Relaxed structures: P213 CoSi(100) on Pm-3n Cr3Si(100)

1 cell of CoSi(100) on 1 of Cr3Si(100), with [010] along [010]; the film is strained by +2.1% and +2.1% in the plane and −1.2% along its normal. The learned potential PET-MAD placed the film on the substrate, for up to three pairs of terminations. DFT then relaxed up to 6 Å on each side of the interface, with the rest of the substrate held and the rest of the film rigid, and the same atoms of each slab alone.

The interface (12 Co, 18 Cr and 18 Si atoms), relaxed in r2SCAN+rVV10:
48
Lattice="4.4659 0 0 0 4.4659 0 0 0 38.4" pbc="T T F"
Si 4.463 0.002 6.705
Cr 2.231 1.044 6.94
Cr 2.229 3.417 6.939
Cr 0.003 2.234 7.71
Cr 1.092 0.001 8.987
Cr 3.373 0.001 8.987
Si 2.234 2.234 9.029
Cr 0.001 2.234 10.061
Si 0 0.002 11.21
Cr 2.233 1.107 11.211
Cr 2.233 3.361 11.21
Cr 0 2.233 12.314
Cr 1.116 0 13.43
Cr 3.349 0 13.43
Si 2.233 2.233 13.43
Cr 0 2.239 14.529
Si 4.463 0.003 15.662
Cr 2.232 1.122 15.681
Cr 2.232 3.343 15.68
Cr 0.002 2.231 16.773
Cr 1.128 0.005 17.879
Cr 3.35 0.011 17.891
Si 2.235 2.231 18.001
Cr 4.46 2.229 18.923
Co 2.239 3.489 20.082
Si 0.026 4.435 20.158
Si 2.235 1.289 20.771
Co 0.104 2.228 21.177
Co 3.552 0.005 22.273
Si 1.421 3.596 22.354
Co 1.337 1.255 23.25
Si 3.595 2.145 23.198
Co 2.283 3.526 24.478
Si 4.451 4.404 24.524
Si 2.22 1.35 25.34
Co 0.04 2.243 25.387
Co 3.556 0.003 26.638
Si 1.386 3.575 26.686
Co 1.327 1.274 27.533
Si 3.614 2.166 27.492
Co 2.271 3.501 28.767
Si 4.461 4.401 28.846
Si 2.219 1.338 29.642
Co 0.023 2.243 29.636
Co 3.563 4.425 30.907
Si 1.373 3.566 31.132
Co 1.32 1.333 31.682
Si 3.529 2.136 31.744

The strained slab of P213 CoSi(100) alone (12 Co and 12 Si atoms), relaxed in r2SCAN+rVV10:
24
Lattice="4.4659 0 0 0 4.4659 0 0 0 25.6" pbc="T T F"
Co 2.311 3.545 7.124
Si 0.103 4.361 7.088
Si 2.245 1.322 7.667
Co 0.052 2.171 7.868
Si 1.391 3.553 9.175
Co 3.591 4.454 9.152
Co 1.336 1.259 10.01
Si 3.611 2.154 9.957
Co 2.274 3.499 11.28
Si 4.459 4.39 11.329
Si 2.224 1.326 12.128
Co 0.043 2.22 12.175
Co 3.56 4.446 13.426
Si 1.389 3.551 13.475
Co 1.33 1.251 14.321
Si 3.617 2.143 14.28
Co 2.274 3.478 15.556
Si 4.465 4.378 15.635
Si 2.223 1.315 16.43
Co 0.027 2.219 16.424
Co 3.566 4.402 17.695
Si 1.377 3.542 17.92
Co 1.324 1.31 18.471
Si 3.532 2.113 18.533

The interface (12 Co, 18 Cr and 18 Si atoms), relaxed in r2SCAN+rVV10:
48
Lattice="4.4659 0 0 0 4.4659 0 0 0 38.4" pbc="T T F"
Cr 0.002 2.225 6.649
Si 2.234 2.236 7.534
Cr 1.016 0.002 7.599
Cr 3.451 0.002 7.598
Cr 0 2.234 8.655
Si 4.465 0.001 9.845
Cr 2.232 1.121 9.807
Cr 2.232 3.345 9.806
Cr 0.001 2.231 10.978
Cr 1.116 0 12.041
Cr 3.349 0 12.041
Si 2.233 2.233 12.041
Cr 0 2.233 13.158
Si 0.003 0.001 14.272
Cr 2.233 1.121 14.277
Cr 2.233 3.346 14.278
Cr 4.461 2.235 15.453
Cr 1.127 0.002 16.503
Si 2.229 2.231 16.516
Cr 3.333 4.465 16.484
Cr 4.464 2.23 17.673
Cr 2.231 1.134 18.731
Cr 2.227 3.35 18.707
Si 4.394 4.463 18.681
Co 0.22 2.232 20.202
Si 1.205 0.042 20.616
Si 2.469 2.241 20.999
Co 3.413 0.003 21.065
Si 0.137 1.348 22.485
Co 1.053 3.466 22.495
Co 2.344 1.266 23.27
Si 3.242 3.564 23.268
Co 0.094 2.201 24.586
Si 0.996 4.402 24.637
Si 2.388 2.155 25.428
Co 3.281 4.44 25.474
Co 1.041 3.49 26.726
Si 0.146 1.32 26.774
Co 2.312 1.261 27.621
Si 3.204 3.548 27.579
Co 0.073 2.205 28.855
Si 0.973 4.396 28.934
Si 2.376 2.154 29.729
Co 3.28 4.424 29.724
Co 0.997 3.497 30.994
Si 0.137 1.307 31.22
Co 2.371 1.254 31.77
Si 3.174 3.463 31.832
